Relaxed surfaces of Mg2Al2S5 (P-3m1)

Miller indices refer to the conventional cell with roughly a = 3.7 Å, c = 15.9 Å. A slab's termination, or an adsorbate's site, needn't be the most stable one. Unless it was free, the lattice is the bulk crystal's, which may come from another functional.

A (0001) slab (2 Al, 2 Mg and 5 S atoms), relaxed in r2SCAN+rVV10:
9
Lattice="3.6869 0 0 -1.8434 3.1929 0 0 0 26.3606" pbc="T T F"
S 1.843 1.064 7.2
Al 0 2.129 8.152
S 0 2.129 10.308
Mg 1.843 1.064 11.672
S 0 0 13.18
Mg 0 2.129 14.688
S 1.843 1.064 16.053
Al 1.843 1.064 18.209
S 0 2.129 19.161

A (0001) slab (4 Al, 4 Mg and 10 S atoms), relaxed in r2SCAN+rVV10 with the first 10 atoms held:
18
Lattice="3.6869 0 0 -1.8434 3.1929 0 0 0 41.5707" pbc="T T F"
S 0 0 13.18
Mg 0 2.129 14.693
S 1.843 1.064 16.06
Al 1.843 1.064 18.227
S 0 2.129 19.201
S 1.843 1.064 22.37
Al 0 2.129 23.344
S 0 2.129 25.511
Mg 1.843 1.064 26.878
S 0 0 28.39
S 1.843 1.064 7.2
Al 0 2.129 8.152
S 0 2.129 10.308
Mg 1.843 1.064 11.672
Mg 0 2.129 29.898
S 1.843 1.064 31.263
Al 1.843 1.064 33.419
S 0 2.129 34.371

A (0001) slab (4 Al, 4 Mg and 10 S atoms), relaxed in r2SCAN+rVV10 with the first 10 atoms held:
18
Lattice="3.6774 0 0 -1.8387 3.1847 0 0 0 41.4523" pbc="T T F"
S 0 0 13.135
Mg 0 2.123 14.64
S 1.839 1.062 16.004
Al 1.839 1.062 18.158
S 0 2.123 19.109
S 1.839 1.062 22.343
Al 0 2.123 23.294
S 0 2.123 25.448
Mg 1.839 1.062 26.812
S 0 0 28.318
S 1.839 1.062 7.144
Al 0 2.123 8.1
S 0 2.123 10.256
Mg 1.839 1.062 11.624
Mg 0 2.123 29.828
S 1.839 1.062 31.197
Al 1.839 1.062 33.352
S 0 2.123 34.309
